Relaxed structures from a DFT study of Al in place of Hf at the 180° domain wall on (010) in polar orthorhombic (Pca21) Hf0.5Zr0.5O2

They can include metastable forms and reference structures, such as a clean host or a free molecule. Learned potentials proposed many of the starting structures, and made any amorphous part.

The defect with the wall at one place (AlHf35O144Zr36, charge -1), relaxed in r2SCAN+rVV10:
216
Lattice="5.0629 5.2509 0 -5.0629 5.2509 0 -0.0001 0.0004 45.5355" pbc="T T T"
O -1.243 4.112 0.023
O 3.82 4.112 0.023
O -3.828 6.315 0.01
O 1.235 6.315 0.01
Hf 0.034 2.561 1.192
Zr -2.452 5.352 1.216
Zr 2.61 5.352 1.216
Hf 0.034 7.812 1.192
O 1.761 1.963 2.234
O 1.761 7.214 2.233
O -0.767 0.821 2.273
O -0.767 6.071 2.273
O -0.831 3.473 2.794
O -3.366 4.559 2.841
O 1.697 4.559 2.841
O -0.831 8.724 2.794
Zr -2.555 2.807 3.873
Zr 2.508 2.808 3.873
Hf -0.025 5.146 3.893
Hf -0.024 10.397 3.893
O -1.266 1.476 4.9
O -3.814 6.486 4.899
O 1.249 6.486 4.898
O -1.266 6.727 4.9
O 1.251 3.867 5.248
O -1.264 4.094 5.247
O 3.799 4.094 5.247
O 1.251 9.118 5.248
Hf -0.016 2.513 6.253
Zr -2.544 5.447 6.259
Zr 2.519 5.447 6.26
Hf -0.016 7.764 6.253
O 1.787 1.986 7.248
O 1.787 7.237 7.248
O -0.735 0.777 7.274
O -0.735 6.028 7.274
O -0.738 3.403 7.928
O -0.738 8.654 7.928
O -3.28 4.613 7.954
O 1.782 4.613 7.954
Zr -2.553 2.825 8.946
Zr 2.51 2.825 8.946
Hf -0.023 5.14 8.953
Hf -0.023 10.391 8.953
O -1.274 1.473 9.954
O -3.823 6.497 9.954
O 1.24 6.497 9.954
O -1.274 6.724 9.955
O 1.236 3.865 10.304
O -1.281 4.107 10.302
O 3.782 4.107 10.302
O 1.236 9.116 10.304
Hf -0.043 2.53 11.314
Zr -2.571 5.439 11.331
Zr 2.492 5.439 11.331
Hf -0.043 7.781 11.314
O 1.679 1.943 12.359
O -0.85 6.106 12.405
O 4.213 6.106 12.405
O 1.679 7.194 12.36
O -0.796 3.453 12.932
O -0.796 8.704 12.932
O -3.333 4.599 12.968
O 1.73 4.599 12.968
Zr -2.491 2.745 13.992
Zr 2.572 2.745 13.992
Hf 0.004 5.202 14.013
Hf 0.004 10.452 14.013
O -1.279 1.509 15.185
O 1.195 3.713 15.197
O -1.321 4.211 15.23
O 3.742 4.211 15.23
O -3.832 6.414 15.209
O 1.231 6.414 15.21
O -1.279 6.76 15.185
O 1.195 8.964 15.197
Hf -0.103 2.713 16.443
Hf -0.103 7.965 16.444
Zr -2.677 5.179 16.472
Zr 2.387 5.179 16.471
O -1.816 3.328 17.46
O 0.711 4.451 17.501
O -1.816 8.579 17.461
O 0.711 9.702 17.502
O 0.817 1.782 17.988
O -1.713 5.998 18.04
O 3.349 5.998 18.041
O 0.817 7.033 17.989
Hf -0.027 0.136 19.14
Hf -0.025 5.387 19.137
Zr -2.56 7.73 19.122
Zr 2.504 7.73 19.122
O 1.197 3.803 20.117
O -1.319 4.06 20.112
O 3.744 4.059 20.117
O 1.197 9.054 20.119
O -1.294 1.421 20.461
O -3.841 6.443 20.459
O 1.22 6.447 20.46
O -1.294 6.671 20.462
Hf -0.046 2.782 21.503
Zr -2.575 5.09 21.507
Zr 2.479 5.09 21.511
Hf -0.046 8.028 21.5
O -1.86 3.296 22.46
O 0.654 4.532 22.481
O -1.855 8.552 22.462
O 0.674 9.768 22.494
O 0.697 1.883 23.141
O -1.83 5.936 23.172
O 3.232 5.942 23.169
O 0.686 7.142 23.155
Hf -0.026 0.163 24.189
Hf -0.032 5.41 24.215
Zr -2.541 7.708 24.2
Zr 2.495 7.723 24.201
O 1.211 3.827 25.129
O -1.32 4.042 25.148
O 3.765 4.041 25.142
O 1.199 9.086 25.199
O -1.274 1.407 25.513
O -3.825 6.457 25.524
O 1.245 6.461 25.535
O -1.269 6.659 25.539
Hf -0.016 2.768 26.534
Zr 2.516 5.08 26.535
Zr -2.603 5.075 26.589
Hf -0.027 8.061 26.597
O -1.838 3.278 27.47
O 0.707 4.493 27.513
O -1.886 8.495 27.453
O 0.656 9.786 27.665
O 0.659 1.844 28.194
O -1.747 5.891 28.203
O 3.288 5.877 28.196
O 0.739 7.114 28.198
Al -0.139 0.28 29.083
Hf 0.058 5.375 29.212
Zr -2.524 7.623 29.18
Zr 2.584 7.671 29.199
O -1.056 9.328 30.094
O 1.365 3.774 30.171
O -1.157 3.993 30.16
O 1.447 8.901 30.32
O -1.196 1.371 30.508
O -3.812 6.319 30.452
O 1.307 6.361 30.558
O -1.231 6.625 30.552
Hf 0.077 2.722 31.496
Zr -2.519 5.034 31.481
Zr 2.671 5.033 31.467
Hf 0.071 7.997 31.49
O -1.697 3.254 32.531
O 0.805 4.456 32.535
O -1.753 8.509 32.475
O -4.288 4.457 32.58
O 0.79 1.833 33.188
O -1.764 5.867 33.233
O 3.32 5.878 33.224
O 0.759 7.105 33.215
Hf 0.057 0.116 34.208
Hf 0.057 5.35 34.164
Zr -2.467 7.656 34.171
Zr 2.583 7.664 34.173
O 1.321 3.78 35.205
O -1.195 3.983 35.212
O 1.322 9.038 35.219
O -1.199 9.229 35.196
O -1.223 1.362 35.589
O -3.765 6.418 35.588
O 1.292 6.401 35.584
O -1.223 6.612 35.589
Hf 0.053 2.74 36.539
Zr -2.475 5.041 36.545
Zr 2.579 5.038 36.541
Hf 0.053 7.98 36.537
O -1.756 3.263 37.568
O -4.303 4.467 37.59
O 0.764 4.465 37.593
O -1.758 8.51 37.562
O 0.732 1.853 38.254
O -1.789 5.878 38.281
O 3.271 5.877 38.277
O 0.733 7.102 38.253
Hf 0.02 0.108 39.237
Hf 0.021 5.359 39.242
Zr -2.514 7.672 39.231
Zr 2.549 7.671 39.232
O 1.282 3.777 40.279
O -1.233 4.004 40.278
O 3.829 4.004 40.276
O 1.282 9.028 40.278
O -1.257 1.391 40.624
O -3.803 6.388 40.621
O 1.259 6.388 40.622
O -1.256 6.642 40.624
Hf 0.03 2.723 41.6
Zr -2.502 5.064 41.621
Zr 2.562 5.063 41.621
Hf 0.03 7.974 41.6
O -1.661 3.332 42.698
O -1.661 8.583 42.697
O -4.195 4.37 42.751
O 0.869 4.37 42.751
O 0.759 1.786 43.236
O 0.759 7.037 43.236
O -1.77 5.916 43.28
O 3.293 5.916 43.28
Hf -0.054 0.055 44.299
Zr 2.426 2.525 44.267
Hf -0.054 5.306 44.299
Zr 2.426 7.776 44.267
O -1.279 1.562 45.505
O 1.265 3.765 45.519
O -1.279 6.813 45.505
O 1.265 9.016 45.519

The defect with the wall at one place (AlHf35O144Zr36, charge -1), relaxed in r2SCAN+rVV10:
216
Lattice="5.0629 5.2509 0 -5.0629 5.2509 0 -0.0001 0.0004 45.5355" pbc="T T T"
O -1.244 1.539 -0.003
O -1.28 4.088 0.011
O 3.783 4.088 0.011
O -3.791 6.292 0.031
O 1.272 6.292 0.031
O -1.244 6.79 -0.003
Hf 0.054 2.537 1.244
Hf 0.054 7.789 1.243
Zr -2.435 5.324 1.272
Zr 2.628 5.324 1.272
O -0.757 0.799 2.302
O 1.77 1.925 2.261
O -0.757 6.05 2.3
O 1.77 7.176 2.259
O -0.863 3.468 2.791
O -3.395 4.505 2.842
O 1.667 4.505 2.842
O -0.863 8.719 2.79
Zr -2.551 2.772 3.923
Zr 2.513 2.773 3.922
Hf -0.022 5.115 3.938
Hf -0.021 10.366 3.941
O -1.245 1.447 4.92
O -3.791 6.443 4.917
O 1.272 6.443 4.912
O -1.245 6.699 4.917
O 1.247 3.831 5.263
O -1.267 4.055 5.261
O 3.794 4.059 5.26
O 1.247 9.081 5.262
Hf -0.001 2.474 6.301
Zr -2.526 5.412 6.311
Zr 2.528 5.412 6.308
Hf 0 7.72 6.304
O 1.809 1.951 7.262
O -0.7 5.969 7.281
O 4.343 5.984 7.294
O 1.815 7.207 7.259
O -0.743 8.618 7.942
O -0.732 3.359 7.956
O -3.278 4.56 7.97
O 1.784 4.565 7.973
Zr -2.541 2.778 9.001
Zr 2.495 2.793 9
Hf -0.014 5.091 9.015
Hf -0.02 10.338 8.989
O -3.811 6.46 9.942
O 1.274 6.459 9.949
O -1.257 6.673 9.93
O -1.245 1.414 9.999
O 1.223 3.842 10.339
O -1.29 4.04 10.336
O 3.779 4.043 10.325
O 1.228 9.093 10.313
Zr -2.561 5.42 11.335
Hf -0.029 7.732 11.335
Hf -0.018 2.439 11.397
Zr 2.558 5.425 11.39
O 1.842 2.006 12.253
O -0.75 6.006 12.312
O 1.794 7.223 12.27
O 4.363 5.964 12.463
O -0.783 3.386 12.998
O -3.332 4.622 12.995
O 1.704 4.609 13.005
O -0.703 8.656 12.995
Al 0.095 10.218 13.881
Zr -2.628 2.828 13.999
Zr 2.478 2.875 13.982
Hf -0.103 5.124 14.012
O 1.013 1.172 14.894
O 1.112 6.507 14.96
O -1.41 6.724 14.97
O -1.491 1.597 15.12
O 3.765 4.177 15.254
O 1.15 9.13 15.307
O 1.185 3.875 15.353
O -1.353 4.138 15.358
Hf -0.116 2.501 16.291
Zr -2.716 5.465 16.267
Zr 2.474 5.465 16.281
Hf -0.122 7.777 16.296
O 1.709 1.989 17.275
O -0.849 6.042 17.334
O 1.653 7.245 17.33
O 4.245 6.041 17.379
O -0.803 3.393 18.015
O -3.364 4.62 18.024
O 1.72 4.631 18.034
O -0.833 8.664 17.989
Zr -2.629 2.834 18.974
Zr 2.422 2.842 18.972
Hf -0.102 5.147 18.963
Hf -0.103 10.382 19.009
O 1.154 1.27 19.996
O -1.367 1.459 20.019
O 1.15 6.515 20.012
O -1.366 6.717 20.005
O 1.178 3.886 20.389
O -1.337 4.096 20.384
O 3.719 4.08 20.388
O 1.178 9.136 20.389
Hf -0.098 2.517 21.337
Zr -2.624 5.46 21.341
Zr 2.43 5.457 21.345
Hf -0.098 7.758 21.339
O 1.713 1.988 22.361
O -0.808 6.032 22.392
O 4.258 6.031 22.39
O 1.712 7.235 22.368
O -0.777 3.395 23.053
O -3.316 4.621 23.077
O 1.744 4.62 23.082
O -0.776 8.644 23.055
Zr -2.595 2.827 24.032
Zr 2.468 2.826 24.031
Hf -0.066 5.139 24.042
Hf -0.065 10.39 24.038
O 1.188 1.244 25.075
O -1.328 1.47 25.077
O 1.187 6.494 25.077
O -1.327 6.72 25.078
O 1.21 3.857 25.424
O -1.306 4.109 25.422
O 3.757 4.109 25.422
O 1.211 9.108 25.424
Hf -0.076 2.524 26.4
Zr -2.608 5.436 26.42
Zr 2.456 5.435 26.42
Hf -0.076 7.775 26.4
O 1.617 1.917 27.495
O -0.913 6.126 27.549
O 4.151 6.126 27.548
O 1.617 7.168 27.496
O -0.804 3.459 28.038
O -0.804 8.71 28.038
O -3.338 4.585 28.081
O 1.725 4.584 28.081
Zr -2.475 2.724 29.068
Zr 2.588 2.724 29.068
Hf 0.007 5.192 29.099
Hf 0.007 10.443 29.1
O -1.312 1.484 30.319
O 1.231 3.688 30.305
O -1.283 4.184 30.346
O 3.78 4.184 30.346
O -1.313 6.735 30.319
O 1.231 8.939 30.305
O -3.868 6.389 30.357
O 1.195 6.389 30.357
Hf -0.082 2.688 31.527
Hf -0.082 7.939 31.527
Zr -2.658 5.149 31.551
Zr 2.405 5.149 31.551
O -1.808 3.288 32.57
O 0.72 4.43 32.609
O -1.808 8.539 32.57
O 0.72 9.681 32.609
O 0.783 1.777 33.129
O 0.783 7.028 33.129
O -1.745 5.943 33.176
O 3.318 5.943 33.176
Hf -0.024 0.104 34.228
Hf -0.024 5.356 34.229
Zr -2.557 7.695 34.209
Zr 2.506 7.695 34.209
O 1.217 3.775 35.236
O -1.298 4.017 35.234
O 3.764 4.017 35.234
O 1.217 9.026 35.236
O -1.3 1.385 35.583
O -3.848 6.408 35.583
O 1.215 6.408 35.583
O -1.3 6.636 35.583
Hf -0.034 2.739 36.589
Zr -2.568 5.056 36.596
Zr 2.495 5.056 36.595
Hf -0.034 7.99 36.589
O -1.836 3.267 37.584
O 0.686 4.475 37.61
O -1.836 8.518 37.584
O 0.686 9.726 37.61
O 0.689 1.849 38.263
O -1.831 5.891 38.29
O 3.232 5.891 38.29
O 0.689 7.101 38.263
Hf -0.027 0.112 39.289
Hf -0.027 5.363 39.289
Zr -2.559 7.679 39.282
Zr 2.504 7.679 39.282
O 1.225 3.78 40.291
O -1.29 4.006 40.29
O 3.773 4.007 40.29
O 1.225 9.031 40.291
O -1.285 1.388 40.64
O -3.832 6.397 40.638
O 1.231 6.396 40.638
O -1.285 6.639 40.64
Hf -0.007 2.723 41.65
Zr -2.541 5.065 41.667
Zr 2.522 5.065 41.667
Hf -0.007 7.973 41.65
O -1.729 3.309 42.696
O 0.8 4.398 42.741
O -1.729 8.56 42.696
O 0.8 9.649 42.741
O 0.747 1.799 43.267
O -1.779 5.904 43.304
O 3.284 5.905 43.304
O 0.747 7.05 43.267
Hf -0.053 5.302 44.349
Hf 5.01 5.302 44.349
Zr -2.621 7.758 44.328
Zr 2.442 7.758 44.328
O 1.229 3.744 45.521
O 1.229 8.995 45.521

The defect with the wall at one place (AlHf35O144Zr36, charge -1), relaxed in r2SCAN+rVV10:
216
Lattice="5.0629 5.2509 0 -5.0629 5.2509 0 -0.0001 0.0004 45.5355" pbc="T T T"
O -1.26 4.114 0.016
O 3.803 4.114 0.016
O -3.816 6.32 0.017
O 1.247 6.32 0.017
Hf 0.036 2.57 1.207
Zr -2.448 5.356 1.234
Zr 2.615 5.356 1.234
Hf 0.036 7.821 1.207
O 1.759 1.969 2.239
O 1.759 7.22 2.239
O -0.769 0.833 2.28
O -0.769 6.083 2.28
O -0.85 3.492 2.788
O -3.384 4.559 2.837
O 1.679 4.559 2.837
O -0.85 8.743 2.788
Zr -2.561 2.815 3.888
Zr 2.502 2.815 3.888
Hf -0.031 5.155 3.908
Hf -0.031 10.406 3.908
O -1.267 1.487 4.903
O -3.814 6.491 4.901
O 1.249 6.491 4.901
O -1.267 6.738 4.903
O 1.241 3.874 5.249
O -1.274 4.102 5.248
O 3.788 4.102 5.248
O 1.241 9.125 5.249
Hf -0.021 2.521 6.268
Zr -2.549 5.455 6.275
Zr 2.514 5.455 6.276
Hf -0.021 7.772 6.268
O -0.739 0.783 7.277
O 1.783 1.995 7.251
O -0.74 6.034 7.277
O 1.783 7.246 7.251
O -0.752 3.414 7.929
O -0.752 8.665 7.929
O -3.294 4.618 7.956
O 1.769 4.618 7.956
Zr -2.564 2.833 8.961
Zr 2.499 2.832 8.962
Hf -0.033 5.149 8.969
Hf -0.033 10.4 8.968
O -1.28 1.482 9.956
O -3.828 6.504 9.956
O 1.235 6.505 9.957
O -1.279 6.733 9.957
O 1.22 3.874 10.307
O -1.297 4.114 10.304
O 3.767 4.113 10.305
O 1.22 9.125 10.307
Hf -0.053 2.538 11.33
Zr -2.581 5.447 11.348
Zr 2.482 5.448 11.347
Hf -0.053 7.79 11.331
O 1.677 1.957 12.359
O -0.852 6.108 12.404
O 4.213 6.106 12.4
O 1.677 7.208 12.36
O -0.814 3.462 12.935
O -0.813 8.712 12.939
O -3.352 4.606 12.973
O 1.713 4.606 12.972
Zr -2.513 2.759 14.011
Zr 2.552 2.756 14.01
Hf -0.014 5.209 14.028
Hf -0.018 10.462 14.031
O -1.273 1.529 15.171
O 1.166 3.719 15.204
O -1.35 4.227 15.236
O 3.712 4.227 15.241
O -3.828 6.417 15.201
O 1.234 6.421 15.203
O -1.276 6.777 15.18
O 1.165 8.974 15.21
Hf -0.12 2.719 16.465
Zr -2.693 5.195 16.493
Zr 2.358 5.192 16.497
Hf -0.12 7.966 16.463
O -1.819 3.35 17.474
O 0.699 4.452 17.512
O -1.813 8.608 17.48
O 0.727 9.681 17.536
O 0.853 1.765 17.964
O -1.685 6.03 18.021
O 3.378 6.036 18.015
O 0.84 7.022 17.978
Hf -0.033 0.147 19.138
Zr -2.546 7.731 19.137
Zr 2.489 7.751 19.136
Hf -0.038 5.392 19.166
O 1.185 3.794 20.102
O -1.349 4.084 20.122
O 3.739 4.082 20.114
O 1.175 9.055 20.178
O -1.29 1.438 20.438
O -3.84 6.439 20.451
O 1.231 6.441 20.46
O -1.28 6.691 20.462
Hf -0.036 2.763 21.497
Zr 2.494 5.094 21.501
Zr -2.633 5.082 21.558
Hf -0.048 8.052 21.562
O -1.838 3.289 22.441
O -1.889 8.506 22.421
O 0.705 4.486 22.481
O 0.657 9.776 22.638
O 0.677 1.834 23.135
O -1.735 5.908 23.145
O 3.307 5.891 23.141
O 0.755 7.099 23.139
Al -0.136 0.278 24.048
Zr -2.531 7.628 24.137
Hf 0.048 5.373 24.171
Zr 2.577 7.673 24.158
O 1.355 3.769 25.134
O -1.167 3.998 25.122
O -1.064 9.333 25.056
O 1.439 8.895 25.284
O -3.824 6.31 25.399
O -1.206 1.375 25.467
O 1.297 6.357 25.513
O -1.242 6.628 25.508
Zr -2.53 5.036 26.444
Zr 2.663 5.035 26.429
Hf 0.067 2.723 26.46
Hf 0.061 7.996 26.454
O -1.76 8.511 27.436
O -1.704 3.257 27.492
O -4.296 4.457 27.54
O 0.798 4.457 27.494
O 0.789 1.831 28.144
O -1.767 5.87 28.191
O 3.317 5.881 28.183
O 0.757 7.105 28.173
Hf 0.054 5.352 29.126
Zr -2.47 7.656 29.134
Zr 2.581 7.665 29.137
Hf 0.054 0.117 29.171
O 1.317 3.782 30.162
O -1.199 3.982 30.169
O 1.318 9.041 30.176
O -1.203 9.228 30.153
O -1.224 1.36 30.55
O -3.766 6.422 30.548
O 1.291 6.405 30.544
O -1.224 6.61 30.55
Hf 0.05 2.743 31.5
Zr -2.479 5.04 31.505
Zr 2.576 5.037 31.501
Hf 0.05 7.983 31.498
O -1.773 3.255 32.516
O 0.746 4.477 32.54
O -1.774 8.503 32.51
O 0.742 9.729 32.538
O 0.727 1.861 33.22
O -1.793 5.872 33.248
O 3.267 5.871 33.244
O 0.728 7.11 33.219
Hf 0.031 0.117 34.201
Hf 0.032 5.368 34.206
Zr -2.501 7.666 34.194
Zr 2.562 7.665 34.196
O 1.291 3.796 35.211
O -1.225 3.985 35.21
O 3.837 3.985 35.208
O 1.291 9.047 35.21
O -1.242 1.363 35.595
O -3.789 6.419 35.593
O 1.274 6.419 35.594
O -1.241 6.614 35.595
Hf 0.029 2.742 36.553
Zr -2.504 5.045 36.56
Zr 2.56 5.045 36.56
Hf 0.029 7.994 36.553
O -1.787 3.262 37.565
O 0.734 4.476 37.592
O -1.787 8.513 37.565
O 0.733 9.727 37.591
O 0.713 1.859 38.259
O -1.809 5.882 38.285
O 3.254 5.882 38.285
O 0.713 7.11 38.259
Zr -2.529 7.678 39.249
Zr 2.534 7.678 39.249
Hf 0.005 0.115 39.256
Hf 0.005 5.366 39.256
O 1.263 3.786 40.278
O -1.253 4.008 40.276
O 3.81 4.008 40.276
O 1.263 9.037 40.277
O -1.264 1.392 40.628
O -3.812 6.399 40.626
O 1.251 6.399 40.626
O -1.264 6.643 40.628
Hf 0.017 2.731 41.614
Zr -2.515 5.069 41.635
Zr 2.548 5.069 41.634
Hf 0.017 7.982 41.614
O -1.692 3.326 42.689
O -4.226 4.392 42.739
O 0.837 4.392 42.739
O -1.692 8.577 42.689
O 0.75 1.802 43.247
O 0.75 7.053 43.247
O -1.778 5.915 43.288
O 3.284 5.915 43.288
Hf -0.053 0.065 44.316
Zr 2.43 2.528 44.287
Hf -0.053 5.316 44.316
Zr 2.43 7.779 44.287
O -1.267 1.565 45.51
O 1.248 3.771 45.512
O -1.267 6.816 45.51
O 1.248 9.022 45.512

The defect with the wall at one place (AlHf35O144Zr36, charge -1), relaxed in r2SCAN+rVV10:
216
Lattice="5.0629 5.2509 0 -5.0629 5.2509 0 -0.0001 0.0004 45.5355" pbc="T T T"
O -1.274 4.109 0.004
O 3.789 4.109 0.004
O -3.82 6.318 0.012
O 1.243 6.318 0.012
Hf 0.042 2.552 1.213
Zr -2.456 5.346 1.236
Zr 2.607 5.346 1.236
Hf 0.042 7.803 1.213
O 1.766 1.945 2.24
O 1.766 7.196 2.24
O -0.759 0.801 2.276
O -0.759 6.052 2.276
O -0.837 3.463 2.793
O -3.37 4.532 2.841
O 1.693 4.532 2.841
O -0.837 8.714 2.793
Zr -2.546 2.786 3.894
Zr 2.517 2.786 3.894
Hf -0.018 5.127 3.909
Hf -0.018 10.378 3.909
O -1.246 1.453 4.9
O -3.792 6.46 4.898
O 1.271 6.46 4.897
O -1.246 6.704 4.9
O -1.255 4.065 5.25
O 3.808 4.065 5.25
O 1.259 3.846 5.251
O 1.259 9.097 5.251
Hf 0.008 2.481 6.268
Zr -2.523 5.423 6.277
Zr 2.54 5.423 6.277
Hf 0.008 7.731 6.268
O 1.826 1.965 7.24
O 1.826 7.216 7.24
O -0.694 0.734 7.266
O -0.694 5.985 7.266
O -0.709 3.368 7.934
O -0.709 8.619 7.934
O -3.249 4.58 7.961
O 1.813 4.58 7.961
Zr -2.528 2.794 8.965
Zr 2.535 2.794 8.965
Hf 0.001 5.099 8.97
Hf 0.001 10.35 8.97
O -1.238 1.42 9.933
O -3.785 6.473 9.931
O 1.278 6.473 9.93
O -1.239 6.671 9.932
O 1.261 3.851 10.315
O -1.254 4.04 10.314
O 3.809 4.041 10.314
O 1.262 9.102 10.315
Hf 0.01 2.466 11.319
Zr -2.522 5.418 11.33
Zr 2.541 5.418 11.329
Hf 0.01 7.717 11.319
O -0.689 0.725 12.312
O 1.833 1.957 12.283
O -0.686 5.973 12.308
O 1.832 7.208 12.284
O -0.696 3.357 12.982
O -3.235 4.572 13.008
O 1.825 4.571 13.006
O -0.696 8.607 12.98
Zr -2.512 2.777 14.019
Zr 2.549 2.779 14.018
Hf 0.014 5.092 14.021
Hf 0.014 10.344 14.023
O -1.22 1.424 15
O 1.295 6.449 14.99
O -3.772 6.451 14.988
O -1.223 6.668 14.988
O 1.266 3.825 15.346
O 3.814 4.05 15.349
O 1.268 9.073 15.348
O -1.245 4.046 15.357
Hf 0.011 2.483 16.389
Zr -2.521 5.395 16.394
Zr 2.536 5.392 16.399
Hf 0.014 7.717 16.381
O 1.775 1.9 17.367
O -0.759 6.01 17.413
O 4.291 6.035 17.434
O 1.768 7.149 17.392
O -0.733 3.376 18.019
O -3.283 4.49 18.006
O 1.769 4.515 18.003
O -0.736 8.643 17.974
Hf 0.066 10.379 19.039
Zr -2.464 2.724 19.083
Zr 2.59 2.728 19.063
Hf 0.051 5.153 19.09
O -3.653 6.321 20.048
O 1.407 6.336 20.137
O -1.107 6.808 20.137
O -1.157 1.527 20.257
O 1.23 3.695 20.312
O -1.305 4.22 20.322
O 3.78 4.216 20.268
O 1.244 8.939 20.365
Hf -0.076 2.694 21.54
Zr -2.715 5.232 21.593
Zr 2.529 5.256 21.58
Hf -0.081 7.884 21.552
O 1.312 1.645 22.571
O -1.569 8.779 22.577
O -1.495 3.589 22.72
O 1.066 4.261 22.748
O -4.118 4.319 22.845
O -1.291 6.25 22.796
O 1.253 6.847 22.758
O 3.825 6.189 22.99
Zr -2.6 7.79 24
Hf -0.041 5.29 24.06
Al 5.002 5.253 24.051
Zr 2.535 7.76 24.114
O 3.904 4.203 25.102
O 1.286 3.677 25.247
O -1.259 4.159 25.225
O -4.024 6.259 25.156
O 1.359 8.854 25.347
O 1.101 6.327 25.373
O -1.448 6.754 25.411
O -1.479 1.541 25.597
Zr -2.701 5.151 26.44
Hf -0.102 2.782 26.501
Zr 2.51 5.119 26.455
Hf -0.091 7.994 26.458
O 3.243 3.364 27.478
O 0.727 4.502 27.541
O 0.658 9.756 27.535
O -1.787 3.407 27.579
O 0.755 1.833 28.068
O -1.813 5.986 28.134
O 0.709 7.133 28.126
O 3.233 5.964 28.194
Hf -0.058 5.407 29.132
Zr -2.569 7.73 29.13
Zr 2.479 7.732 29.148
Hf -0.055 0.158 29.166
O 1.208 3.825 30.173
O 3.755 4.046 30.172
O -1.304 4.064 30.201
O 1.206 9.089 30.181
O -3.874 6.47 30.524
O 1.178 6.455 30.543
O -1.335 6.684 30.538
O -1.326 1.429 30.556
Hf -0.051 2.796 31.514
Zr -2.588 5.105 31.517
Zr 2.472 5.097 31.512
Hf -0.053 8.035 31.512
O -1.866 3.312 32.53
O -1.866 8.558 32.52
O 0.652 9.779 32.545
O 0.662 4.525 32.553
O 0.653 1.904 33.219
O -1.867 5.926 33.247
O 3.188 5.922 33.247
O 0.647 7.159 33.224
Hf -0.049 0.164 34.213
Hf -0.047 5.415 34.217
Zr -2.578 7.714 34.204
Zr 2.484 7.713 34.205
O 1.215 3.84 35.217
O -1.3 4.031 35.217
O 3.763 4.029 35.215
O 1.215 9.092 35.215
O -1.314 1.407 35.6
O -3.861 6.462 35.597
O 1.202 6.461 35.6
O -1.315 6.659 35.6
Hf -0.039 2.782 36.564
Zr -2.573 5.088 36.568
Zr 2.491 5.087 36.569
Hf -0.038 8.034 36.564
O -1.852 3.3 37.569
O 0.671 4.513 37.597
O -1.851 8.551 37.569
O 0.671 9.765 37.596
O 0.658 1.895 38.264
O -1.862 5.917 38.29
O 3.201 5.917 38.29
O 0.658 7.147 38.264
Hf -0.044 0.15 39.266
Hf -0.044 5.401 39.266
Zr -2.576 7.709 39.257
Zr 2.487 7.709 39.257
O 1.218 3.816 40.281
O -1.296 4.036 40.28
O 3.766 4.036 40.28
O 1.218 9.067 40.281
O -1.305 1.422 40.632
O -3.852 6.428 40.63
O 1.211 6.428 40.63
O -1.306 6.673 40.633
Hf -0.018 2.754 41.624
Zr -2.553 5.096 41.639
Zr 2.51 5.095 41.639
Hf -0.018 8.005 41.624
O -1.729 3.349 42.69
O -4.261 4.419 42.737
O 0.802 4.419 42.737
O -1.728 8.6 42.69
O 0.728 1.829 43.254
O -1.798 5.936 43.289
O 3.265 5.936 43.289
O 0.728 7.08 43.254
Hf -0.075 0.078 44.32
Zr 2.423 2.536 44.298
Hf -0.075 5.329 44.32
Zr 2.423 7.787 44.298
O -1.275 1.562 45.519
O 1.237 3.772 45.525
O -1.275 6.813 45.519
O 1.237 9.023 45.525
